Relaxed structures: amorphous SiO2/HfO2 with an oxide layer of 75% Ge and 25% Ho

Each slab has the added oxide between SiO2 below and HfO2 above. Learned potentials melted, quenched and relaxed it. DFT then relaxed only its middle, for up to 12 steps.

A slab (Ge6Hf24Ho2O111Si24), relaxed in r2SCAN:
167
Lattice="10.5 0 0 0 10.5 0 0 0 29" pbc="T T F"
O 1.223 1.496 5.226
O 0.797 4.043 5.219
O 8.543 4.627 5.195
O 10.306 6.548 5.217
O 3.434 2.932 5.51
O 5.775 4.204 5.456
O 0.224 9.252 5.555
Si 10.056 5 5.699
Si 1.808 2.898 5.835
Si 1.114 0.074 6.007
Si 7.151 4.893 6.019
O 2.092 7.518 6.047
O 6.842 6.506 6.051
Si 0.482 7.724 6.099
O 2.669 10.062 6.061
Si 4.738 3.371 6.413
O 4.549 8.046 6.357
Si 3.081 8.616 6.695
Si 5.918 7.465 6.988
O 5.706 2.26 7.183
O 10.038 4.964 7.331
O 0.391 0.531 7.376
O 1.788 3.089 7.473
O 7.397 4.171 7.466
O 6.677 8.809 7.47
O 8.363 1.619 7.561
O 4.088 4.281 7.609
O 0.072 7.45 7.675
Si 7.131 2.637 7.95
Si 9.507 0.617 8.183
Si 2.647 4.184 8.345
O 1.87 5.605 8.335
O 5.611 6.534 8.28
O 2.691 8.867 8.26
O 8.942 9.605 8.288
Si 0.286 5.98 8.355
Si 7.537 9.067 8.816
O 6.861 2.584 9.543
O 9.908 1.212 9.592
Si 6.558 6.419 9.629
O 4.351 10.287 9.636
O 7.527 7.718 9.68
Si 2.901 9.572 9.706
O 2.744 3.578 9.836
O 10.178 6.003 9.826
O 6.911 10.188 9.786
O 7.634 5.257 9.885
O 1.878 0.216 10.249
O 9.478 3.62 10.54
Si 9.067 5.161 10.644
Si 5.575 10.276 10.679
O 5.507 6.332 10.839
Si 9.607 2.068 10.891
O 2.954 8.458 10.908
Si 6.872 2.216 11.119
O 5.673 1.185 11.468
Si 2.769 3.631 11.459
O 8.258 1.508 11.561
Si 1.644 0.937 11.704
O 5.381 9.011 11.686
O 0.351 1.871 11.847
O 4.221 4.261 11.871
O 2.828 2.049 12.026
O 6.841 3.556 12.002
O 1.682 4.586 12.101
O 9.044 5.754 12.14
Si 4.93 5.662 12.169
Si 3.953 8.402 12.19
O 3.864 6.818 12.687
O 1.359 10.261 12.769
O 5.942 5.442 13.405
O 3.616 9.239 13.508
Si 6.64 3.967 13.56
Ge 9.082 5.604 13.876
Ho 1.962 5.717 13.884
O 5.744 2.869 14.274
O 8.04 4.232 14.338
Ge 2.131 9.8 14.263
O 0.046 5.047 14.642
O 8.759 7.14 14.566
O 3.028 4.014 14.681
Hf 4.056 2.21 14.96
O 1.5 8.366 15.02
O 2.151 0.853 15.136
O 4.607 0.336 15.304
O 6.383 8.386 15.58
O 7.254 0.6 15.674
O 2.651 6.15 16.007
Ge 5.901 10 16.03
Hf 8.034 7.664 16.348
O 9.804 1.709 16.448
Ge 2.945 4.458 16.522
Ho 9.761 4.156 16.734
Ge 8.542 0.56 16.837
O 4.157 3.007 16.752
O 1.563 3.307 16.815
O 8.133 5.728 16.951
Hf 1.545 7.683 17.002
O 9.007 9.353 16.977
Hf 1.352 1.243 17.053
O 0.362 6.055 17.316
O 1.182 9.76 17.388
O 5.514 9.785 17.732
O 3.131 1.09 18.192
O 3.538 4.891 18.204
O 3.137 7.968 18.236
O 7.652 0.738 18.377
O 7.599 3.674 18.375
O 7.334 7.626 18.387
O 0.263 1.221 18.824
O 0.001 4.006 18.784
Hf 7.342 5.576 18.885
O 0.436 7.854 18.883
Hf 3.591 2.92 19.007
Hf 3.906 9.803 19.115
Hf 0.269 5.928 19.415
Hf 6.963 9.304 19.408
Hf 0.271 9.727 19.373
Hf 3.914 6.555 19.59
Hf 7.217 2.223 19.683
O 5.32 2.814 19.764
O 5.104 8.235 19.822
O 5.576 5.514 19.912
Ge 0.2 2.634 19.97
O 5.576 0.163 20.079
O 1.944 2.883 20.136
O 2.09 5.733 20.128
O 8.895 5.66 20.071
O 8.883 9.806 20.097
O 2.092 9.985 20.111
O 9.022 2.635 20.448
O 0.232 1.411 21.712
O 3.739 1.407 21.706
O 7.244 1.407 21.706
O 0.242 6.663 21.72
O 3.748 6.662 21.712
O 7.243 6.66 21.715
O 0.239 4.136 21.91
O 3.743 4.134 21.897
O 7.242 4.132 21.906
O 0.237 9.382 21.912
O 3.738 9.382 21.905
O 7.242 9.379 21.908
Hf 1.988 -0.001 22.195
Hf 8.988 -0.001 22.196
Hf 1.993 5.253 22.196
Hf 5.492 5.251 22.194
Hf 8.99 5.252 22.202
Hf 5.491 10.496 22.189
Hf 0.238 2.664 23.296
Hf 3.74 2.664 23.288
Hf 7.239 2.659 23.293
Hf 0.239 7.915 23.306
Hf 3.741 7.913 23.299
Hf 7.24 7.912 23.302
O 1.988 1.372 23.663
O 5.491 1.368 23.658
O 8.986 1.369 23.669
O 1.993 3.812 23.718
O 5.487 3.81 23.719
O 8.988 3.811 23.726
O 1.998 6.621 23.671
O 5.491 6.618 23.672
O 8.989 6.62 23.677
O 1.989 9.064 23.726
O 5.49 9.062 23.722
O 8.988 9.063 23.73

A slab (Ge6Hf24Ho2O111Si24), relaxed in r2SCAN:
167
Lattice="10.5 0 0 0 10.5 0 0 0 29" pbc="T T F"
O 5.078 5.465 5.244
O 4.267 8.167 5.191
O 4.216 2.88 5.319
O 3.462 0.288 5.434
O 9.48 2.924 5.631
O 1.594 2.156 5.713
O 6.843 3.628 5.683
O 1.657 8.867 5.83
Si 5.261 3.991 5.944
Si 5.203 6.975 5.87
Si 3.259 9.254 5.941
Si 3.172 1.799 5.99
O 6.788 7.422 5.972
O 10.28 0.239 6.066
O 8.656 5.58 6.154
O 9.494 8.159 6.202
Si 0.085 1.847 6.262
Si 8.335 3.964 6.258
Si 8.275 7.118 6.634
Si 0.212 9.227 6.553
O 4.516 6.729 7.31
O 3.715 9.208 7.511
O 3.427 1.845 7.601
O 4.916 3.97 7.556
O 8.313 3.641 7.838
O 0.013 2.103 7.864
O 0.502 9.185 8.172
O 8.092 7.309 8.254
Si 3.869 7.798 8.309
Si 4.4 2.756 8.53
Si 9.313 2.744 8.732
O 2.362 7.375 8.737
O 5.733 1.923 8.925
O 8.399 1.435 9.117
Si 1.36 8.516 9.327
O 9.766 5.893 9.513
O 4.78 8.369 9.581
Si 8.263 6.536 9.679
O 2.192 9.784 9.77
Si 6.957 1.455 9.851
O 3.876 3.359 9.927
O 1.593 4.373 9.914
O 9.754 3.453 10.126
O 7.242 5.316 10.193
O 6.563 10.425 10.258
Si 0.106 4.814 10.37
O 1.915 1.783 10.594
O 0.588 7.935 10.613
Si 5.191 9.612 10.611
Si 2.485 3.289 10.727
O 8.229 7.763 10.706
O 4.121 0.345 10.846
Si 2.517 0.323 10.912
O 7.198 2.642 10.968
Si 7.097 4.211 11.417
O 0.448 5.542 11.805
Si 0.495 7.154 12.017
O 5.24 8.976 12.068
O 1.776 10.285 12.248
O 2.537 3.6 12.348
O 5.724 4.112 12.322
Si 8.345 8.273 12.25
O 8.524 9.846 12.422
O 8.262 4.739 12.473
O 9.697 7.551 12.846
O 1.817 7.564 12.92
O 0.222 2.337 13.017
O 7.134 7.521 13.006
Si 5.665 8.116 13.364
Si 1.67 2.738 13.527
O 4.575 6.999 13.608
Ge 1.933 9.253 13.631
Ho 9.582 0.649 13.695
Si 5.618 3.228 13.716
O 5.23 1.664 13.778
Ho 2.944 5.865 14.133
O 2.501 1.542 14.174
Ge 7.932 4.805 14.201
O 7.122 3.253 14.385
O 0.406 9.489 14.476
O 4.546 4.119 14.574
O 5.908 9.207 14.567
O 1.485 3.963 14.682
O 3.221 9.418 14.781
Hf 4.165 0.719 15.153
O 7.041 5.914 15.172
O 9.366 4.98 15.257
O 8.328 0.367 15.445
O 9.961 2.226 15.728
O 1.349 6.804 15.661
Ge 0.1 3.858 15.808
O 8.55 8.109 15.847
O 3.672 5.789 16.139
Hf 0.027 8.328 16.198
Hf 6.976 9.494 16.195
O 3.812 2.397 16.379
Ge 4.361 4.156 16.422
O 5.331 0.116 16.749
Hf 7.912 6.302 16.915
Ge 9.16 1.084 16.968
O 5.916 4.321 17.2
O 10.35 10.24 17.152
O 0.664 4.444 17.352
Hf 2.206 6.151 17.502
O 6.61 7.756 17.492
O 9.751 6.911 17.595
O 7.68 0.447 17.788
O 1.419 8.161 17.805
O 2.435 0.321 17.875
O 3.255 4.271 17.983
O 8.342 4.469 18.167
Hf 3.13 2.272 18.352
O 3.708 7.468 18.406
O 9.85 2.006 18.469
Ge 2.949 9.168 18.498
O 4.918 2.241 19.033
Hf 6.522 3.98 19.053
Hf 0.45 0.405 19.215
Hf 6.164 0.571 19.16
O 4.546 9.652 19.181
Hf 10.218 4.322 19.27
Hf 5.633 7.769 19.286
O 1.373 5.832 19.431
Hf 10.421 7.546 19.45
O 6.495 5.911 19.641
O 9.742 9.391 19.592
O 1.678 2.259 19.727
O 7.263 2.257 19.797
O 6.903 9.258 19.793
O 1.845 9.35 19.869
O 9.393 5.903 20.018
O 0.535 0.579 21.398
O 5.784 0.576 21.398
O 0.535 4.077 21.399
O 5.782 4.078 21.399
O 0.534 7.578 21.397
O 5.785 7.574 21.397
O 3.062 0.578 21.599
O 8.315 0.575 21.597
O 3.062 4.081 21.598
O 8.312 4.072 21.599
O 3.063 7.579 21.596
O 8.313 7.576 21.595
Hf 1.952 2.329 21.882
Hf 7.201 2.324 21.883
Hf 1.951 5.83 21.883
Hf 7.202 5.825 21.882
Hf 1.952 9.327 21.882
Hf 7.203 9.326 21.882
Hf 4.537 0.577 22.985
Hf 9.79 0.574 22.985
Hf 4.537 4.078 22.986
Hf 9.788 4.073 22.985
Hf 4.54 7.576 22.984
Hf 9.787 7.574 22.984
O 0.586 2.325 23.355
O 3.392 2.33 23.41
O 5.832 2.326 23.354
O 8.645 2.323 23.41
O 0.586 5.828 23.356
O 3.395 5.83 23.409
O 5.836 5.829 23.357
O 8.645 5.824 23.407
O 0.586 9.326 23.355
O 3.394 9.327 23.409
O 5.835 9.329 23.354
O 8.645 9.324 23.409

A slab (Ge6Hf24Ho2O111Si24), relaxed in r2SCAN:
167
Lattice="10.5 0 0 0 10.5 0 0 0 29" pbc="T T F"
O 6.141 0.869 5.135
O 5.346 5.989 5.313
O 4.824 8.987 5.256
O 8.602 1.873 5.422
O 6.362 3.542 5.362
O 3.577 0.885 5.755
Si 7.016 2.098 5.762
Si 4.957 0.007 5.863
O 0.947 1.643 5.896
O 10.083 3.88 5.885
O 9.335 6.486 5.946
Si 5.143 7.518 5.923
O 1.465 5.712 5.989
Si 9.977 2.309 6.231
Si 5.979 4.816 6.291
Si 10.425 5.354 6.441
O 6.708 7.78 6.403
O 1.809 9.721 6.548
Si 2.174 0.802 6.576
Si 7.979 6.825 6.821
O 3.753 7.246 6.786
O 7.331 5.355 7.01
Si 2.366 6.455 7.14
O 6.782 2.084 7.374
O 5.356 10.391 7.46
O 5.014 4.557 7.572
O 1.222 7.476 7.685
O 9.706 1.882 7.777
Si 1.21 9.049 7.895
O 10.347 5.186 8.056
O 8.545 7.534 8.141
Si 6.513 0.741 8.232
O 2.41 1.189 8.172
O 10.334 9.829 8.17
O 2.702 5.34 8.267
O 7.905 10.429 8.25
Si 9.359 0.531 8.611
Si 4.13 4.897 8.888
O 2.292 9.31 9.088
Si 2.58 0.333 9.557
Si 8.133 7.171 9.648
O 6.229 1.252 9.703
Si 0.056 5.438 9.669
O 4.43 6.219 9.823
O 6.847 6.23 9.768
O 4.028 3.713 10.041
O 9.435 0.779 10.185
O 9.25 6.195 10.234
O 1.156 6.502 10.329
O 3.956 0.34 10.363
O 0.202 4.043 10.49
O 7.844 8.541 10.459
O 1.474 0.814 10.629
O 0.282 9.038 10.79
Si 5.669 6.234 10.867
Si 5.35 0.849 10.973
Si 0.094 0.125 11.099
Si 0.788 7.641 11.415
Si 4.541 3.643 11.64
O 5.602 4.88 11.753
O 5.886 7.526 11.84
Si 6.927 8.788 11.78
O 6.076 10.148 11.768
O 5.188 2.17 11.866
Si 0.068 3.636 12.065
O 9.15 2.887 12.379
O 2.108 7.887 12.388
O 10.066 7.342 12.463
O 10.118 0.308 12.608
O 1.247 2.647 12.571
O 3.534 3.819 12.901
O 0.192 5.014 12.935
O 7.995 8.881 12.996
Ge 9.258 1.544 13.531
Si 9.358 8.249 13.573
Ge 2.388 2.888 13.903
O 7.745 0.898 14.089
Ge 1.801 8.224 14.06
O 0.201 9.038 14.261
Ge 0.478 5.304 14.617
O 10.248 2.095 14.824
O 8.881 7.433 14.877
O 2.765 1.603 14.96
O 1.277 6.823 15.048
O 3.005 8.934 15.049
O 1.688 4.088 15.075
O 5.537 6.687 15.374
Ge 7.477 0.122 15.684
O 9.657 5.034 15.729
O 6.615 9.017 15.655
Hf 7.315 7.033 16.126
Hf 4.597 8.245 16.2
O 9.097 10.259 16.273
O 6.372 1.131 16.513
Hf 10.325 3.156 16.478
Ho 10.323 8.44 16.5
Ho 2.634 0.757 17.005
O 8.886 2.414 17.431
O 3.473 7.334 17.61
O 8.591 7.765 17.633
O 4.364 9.794 17.582
O 0.948 1.996 17.73
O 7.467 5.425 17.743
O 5.98 7.564 17.725
O 0.723 4.622 17.825
O 0.792 9.862 17.784
O 4.121 1.951 17.935
O 0.676 7.123 18.18
Hf 9.61 0.673 18.311
Hf 5.798 0.662 18.397
Hf 2.369 5.834 18.43
O 4.573 4.925 18.533
O 7.715 10.435 18.51
Hf 9.476 5.774 18.554
Ge 5.973 5.948 18.554
Hf 4.152 8.495 19.491
Hf 4.053 3.027 19.628
Hf 0.732 3.142 19.641
Hf 0.903 8.641 19.642
Hf 7.809 8.663 19.586
O 2.616 9.629 19.694
O 2.44 4.385 19.753
O 5.842 9.521 19.77
O 9.627 9.569 19.755
O 9.709 4.448 19.87
O 9.862 1.677 19.992
O 5.764 1.915 19.959
O 6.087 6.862 20.041
O 2.522 7.063 20.02
O 9.288 7.077 20.038
O 2.465 1.903 20.091
O 0.751 2.991 21.709
O 4.245 2.994 21.707
O 7.753 2.991 21.706
O 0.75 8.241 21.704
O 4.245 8.243 21.704
O 7.753 8.241 21.701
O 0.754 0.464 21.899
O 4.253 0.468 21.898
O 7.754 0.466 21.9
O 0.756 5.713 21.9
O 4.253 5.717 21.899
O 7.755 5.715 21.894
Hf 2.503 1.585 22.192
Hf 6.004 1.583 22.19
Hf 9.505 1.583 22.192
Hf 2.503 6.834 22.19
Hf 6.005 6.833 22.185
Hf 9.505 6.832 22.187
Hf 0.754 4.247 23.293
Hf 7.755 4.249 23.287
Hf 4.253 4.25 23.29
Hf 0.753 9.496 23.289
Hf 4.252 9.499 23.288
Hf 7.754 9.495 23.287
O 2.504 0.149 23.718
O 6.003 0.147 23.717
O 9.504 0.146 23.718
O 2.502 2.958 23.663
O 6.002 2.958 23.658
O 9.504 2.955 23.662
O 2.506 5.4 23.72
O 6.006 5.399 23.714
O 9.502 5.398 23.716
O 2.501 8.207 23.66
O 6.003 8.207 23.653
O 9.503 8.204 23.656

A slab (Ge6Hf24Ho2O111Si24), relaxed in r2SCAN:
167
Lattice="10.5 0 0 0 10.5 0 0 0 29" pbc="T T F"
O 1.266 4.502 5.175
O 0.423 7.21 5.283
O 9.204 5.132 5.351
O 2.024 1.841 5.5
O 6.231 4.824 5.539
O 7.524 7.031 5.608
O 1.295 9.807 5.568
Si 0.225 5.643 5.739
O 9.134 9.117 5.723
O 6.347 9.361 5.689
O 3.734 3.728 5.883
Si 7.704 5.474 5.946
Si 2.143 3.384 6.003
Si 0.193 8.676 6.008
O 3.873 10.435 6.092
Si 2.305 0.413 6.234
Si 7.675 8.526 6.17
Si 4.957 4.532 6.568
Si 5.14 9.681 6.765
O 4.251 5.845 7.206
O 0.579 5.734 7.333
O 1.551 3.405 7.545
O 7.866 5.01 7.494
O 4.654 8.32 7.504
O 0.396 8.59 7.599
O 2.048 0.667 7.817
O 5.615 3.677 7.785
O 7.579 8.41 7.795
O 5.914 10.472 7.966
O 7.849 2.363 8.234
Si 7.139 3.821 8.314
Si 4.088 7.032 8.294
Si 1.022 4.642 8.457
O 2.556 7.418 8.644
Si 7.001 9.549 8.79
Si 1.189 8.236 8.948
O 8.353 10.403 8.942
O 10.407 1.438 9.163
Si 1.36 0.672 9.29
Si 8.769 1.403 9.278
O 10.213 4.654 9.455
O 2.208 4.95 9.557
O 4.851 6.747 9.677
O 0.076 7.34 9.694
O 7.02 4.271 9.845
O 1.335 9.61 9.763
O 6.417 9.034 10.164
Si 10.079 6.005 10.419
O 2.277 1.315 10.47
O 8.383 1.499 10.868
O 8.552 6.14 10.882
O 4.493 0.114 11.19
Si 2.09 5.14 11.189
Si 7.367 5.067 11.184
Si 4.8 6.691 11.303
Si 5.659 9.551 11.497
O 0.703 5.889 11.595
O 3.378 5.992 11.721
Si 3.133 0.769 11.767
O 6.052 5.794 11.77
O 1.86 3.71 11.867
O 4.969 8.158 12.009
Si 8.235 0.621 12.23
O 7.896 3.991 12.232
O 6.802 10.338 12.349
O 9.345 9.902 12.387
O 2.355 10.197 12.702
O 3.475 2.044 12.765
Si 2.14 2.889 13.221
O 8.456 1.726 13.416
O 9.252 6.955 13.521
Ge 9.517 8.66 13.637
O 1.061 1.763 13.691
Si 8.12 3.329 13.67
Ge 1.455 0.105 14.238
O 0.689 8.912 14.189
O 2.14 4.041 14.373
O 9.292 4.188 14.409
O 6.73 3.379 14.498
O 5.197 0.477 14.637
O 8.487 9.21 14.945
Ge 9.242 5.871 14.983
O 4.32 8.069 15.16
Ho 2.233 7.555 15.358
Ge 4.45 9.707 15.54
O 2.658 10.066 15.45
Hf 5.801 2.085 15.582
O 0.195 0.542 15.768
O 0.3 6.261 15.782
Ge 9.02 0.055 15.889
Ge 2.872 4.175 15.946
O 3.591 5.768 15.915
O 7.794 6.115 15.872
O 7.601 1.079 15.999
O 3.946 2.812 15.959
O 5.004 10.049 17.249
O 1.992 4.609 17.483
O 2.174 7.365 17.565
O 9.185 10.072 17.64
O 5.658 2.096 17.707
O 5.699 4.887 17.727
O 5.715 7.432 17.689
O 2.119 2.114 17.782
O 9.219 4.898 17.812
O 9.197 7.412 17.764
O 9.329 2.16 17.859
Hf 0.321 6.199 17.949
Hf 4.114 6.249 17.919
Hf 7.462 6.205 17.885
O 2.153 10.163 18.009
Hf 0.464 0.99 18.156
Hf 3.781 1.016 18.18
Ho 7.507 1.071 18.212
Hf 2.144 3.563 19.307
Hf 5.709 3.626 19.293
Hf 9.216 3.587 19.312
Hf 2.143 8.709 19.316
Hf 9.138 8.742 19.293
Hf 5.664 8.773 19.265
O 3.919 7.702 19.449
O 0.438 7.649 19.484
O 7.396 7.667 19.477
O 3.931 2.492 19.556
O 7.423 2.579 19.649
O 3.854 5.028 19.607
O 0.488 2.42 19.671
O 0.524 4.986 19.677
O 7.411 5.032 19.698
O 7.334 10.111 19.723
O 0.276 10.205 19.746
O 4.089 10.274 19.75
O 2.171 3.845 21.399
O 5.674 3.837 21.402
O 9.171 3.84 21.4
O 2.166 9.091 21.399
O 5.672 9.087 21.404
O 9.162 9.09 21.403
O 2.171 1.115 21.601
O 5.672 1.112 21.608
O 9.169 1.115 21.603
O 2.169 6.367 21.585
O 5.668 6.361 21.593
O 9.166 6.365 21.589
Hf 0.418 0.001 21.889
Hf 3.919 0.001 21.895
Hf 0.418 5.25 21.877
Hf 3.917 5.248 21.883
Hf 7.418 5.246 21.883
Hf 7.42 10.498 21.896
Hf 2.171 2.587 22.985
Hf 5.673 2.583 22.99
Hf 9.173 2.586 22.987
Hf 2.167 7.831 22.979
Hf 5.669 7.829 22.983
Hf 9.167 7.829 22.982
O 0.422 1.435 23.416
O 3.92 1.435 23.422
O 7.423 1.433 23.424
O 0.42 3.876 23.351
O 3.918 3.874 23.355
O 7.423 3.873 23.358
O 0.419 6.68 23.405
O 3.916 6.679 23.409
O 7.418 6.677 23.41
O 0.414 9.12 23.354
O 3.914 9.119 23.357
O 7.417 9.117 23.363

A slab (Ge6Hf24Ho2O111Si24), relaxed in r2SCAN:
167
Lattice="10.5 0 0 0 10.5 0 0 0 29" pbc="T T F"
O 4.432 2.27 5.145
O 1.666 3.479 5.262
O 6.175 0.134 5.43
O 9.395 3.806 5.489
O 7.003 2.709 5.563
O 8.606 9.774 5.814
Si 5.783 1.675 5.872
Si 3.135 2.977 5.878
O 7.207 5.324 6.105
O 6.801 7.912 6.087
O 0.163 8.031 6.137
Si 0.353 3.848 6.213
Si 7.929 3.869 6.215
Si 7.053 9.508 6.256
O 0.58 0.2 6.37
O 3.737 4.37 6.443
O 2.503 6.864 6.589
Si 10.016 9.482 6.553
O 0.433 5.36 6.83
O 2.725 1.775 6.883
Si 6.63 6.561 6.992
Si 0.928 6.899 7.043
Si 3.577 5.791 7.189
O 5.041 6.431 7.28
Si 1.262 1.297 7.373
O 0.365 2.667 7.36
O 5.627 1.62 7.506
O 8.175 3.65 7.802
O 6.676 9.743 7.829
O 9.646 9.429 8.121
O 7.392 6.573 8.436
Si 6.426 0.661 8.564
O 2.892 5.455 8.62
O 0.65 7.372 8.598
O 1.536 0.612 8.802
O 7.923 1.244 8.827
Si 8.159 2.805 9.159
Si 10.139 8.448 9.318
O 5.707 0.581 9.985
O 9.578 2.844 9.955
Si 8.007 6.392 9.95
O 6.953 3.422 10.107
Si 3.488 5.715 10.105
O 8.882 7.767 10.112
O 3.041 9.578 10.238
Si 1.655 10.396 10.214
O 4.636 4.607 10.344
O 9.053 5.231 10.429
O 4.062 7.198 10.422
O 0.435 9.343 10.4
O 6.762 5.985 10.923
Si 6.093 4.484 11.02
O 2.232 5.433 11.049
Si 9.477 3.86 11.218
O 1.652 1.076 11.32
Si 3.757 8.548 11.277
Si 5.489 0.414 11.574
O 5.111 9.344 11.808
O 4.214 1.313 12.005
O 0.224 4.242 12.126
O 8.565 3.018 12.292
Si 1.751 4.652 12.342
O 9.355 0.063 12.407
Si 2.69 1.664 12.409
O 6.723 0.881 12.519
O 5.913 3.947 12.538
O 2.543 3.271 12.583
O 2.876 8.346 12.594
O 10.38 7.713 12.77
Ge 8.339 1.419 12.946
Ge 9.217 8.98 13.167
O 7.587 8.399 13.413
O 1.892 5.659 13.61
O 2.332 0.989 13.829
Si 5.468 4.203 14.094
O 5.069 5.798 14.094
Ge 0.816 6.965 14.061
Ho 3.228 9.457 14.363
O 8.618 1.628 14.658
O 4.274 3.341 14.705
O 5.14 8.373 14.946
O 9.377 9.179 14.934
O 1.492 8.299 15.049
O 6.776 4.047 15.103
O 10.359 6.136 15.26
Si 5.021 6.807 15.343
Hf 7.37 8.539 15.409
Ho 2.623 2.348 15.596
O 4.021 0.584 15.665
O 0.53 0.416 16.01
Ge 9.796 1.662 15.969
O 0.223 3.184 15.999
O 6.553 6.657 16.084
O 6.796 10.272 16.118
O 3.805 6.503 16.326
Hf 0.186 8.973 16.547
Ge 5.407 0.588 16.673
Hf 7.133 4.821 16.839
Hf 0.434 5.159 16.916
O 8.704 8.197 16.991
O 8.862 1.345 17.422
O 5.551 2.144 17.409
O 2.285 4.385 17.375
O 8.946 5.535 17.545
O 0.945 7.113 17.569
O 2.33 1.647 17.726
O 1.927 9.448 17.775
O 5.481 4.675 17.85
O 4.711 10.221 18.087
Hf 3.829 5.738 18.183
Ge 2.983 0.15 18.609
O 5.118 7.324 18.65
O 7.514 3.713 18.736
O 0.243 4.157 18.892
Hf 8.616 7.845 18.943
O 10.067 9.345 18.907
Hf 8.823 0.586 19.232
Hf 1.967 3.036 19.151
Hf 5.605 2.952 19.17
Hf 1.512 8.04 19.323
O 7.305 9.305 19.331
O 3.731 3.925 19.449
Hf 8.945 4.8 19.486
Hf 5.29 8.915 19.613
O 7.483 6.397 19.738
O 2.856 6.626 19.695
O 3.432 1.439 19.831
O 6.957 1.481 19.844
O 10.444 1.548 19.833
O 10.257 6.788 19.849
O 3.24 9.234 19.809
O 1.717 5.212 21.449
O 5.216 5.215 21.447
O 8.726 5.213 21.449
O 1.718 10.462 21.448
O 5.22 10.466 21.448
O 8.726 10.462 21.449
O 1.718 2.49 21.645
O 5.215 2.493 21.641
O 8.716 2.49 21.646
O 1.714 7.74 21.648
O 5.214 7.742 21.645
O 8.712 7.739 21.647
Hf 3.466 1.379 21.932
Hf 6.964 1.38 21.933
Hf 10.467 1.377 21.932
Hf 3.464 6.629 21.934
Hf 6.963 6.629 21.935
Hf 10.464 6.627 21.935
Hf 1.718 3.963 23.034
Hf 5.215 3.964 23.032
Hf 8.719 3.964 23.033
Hf 1.716 9.214 23.034
Hf 5.215 9.215 23.033
Hf 8.716 9.213 23.034
O 3.465 0.009 23.405
O 6.967 0.009 23.403
O 10.467 0.007 23.406
O 3.465 5.26 23.406
O 6.966 5.258 23.404
O 10.468 5.258 23.409
O 3.467 2.818 23.458
O 6.963 2.819 23.458
O 10.467 2.817 23.456
O 3.466 8.069 23.459
O 6.961 8.068 23.461
O 10.463 8.067 23.459
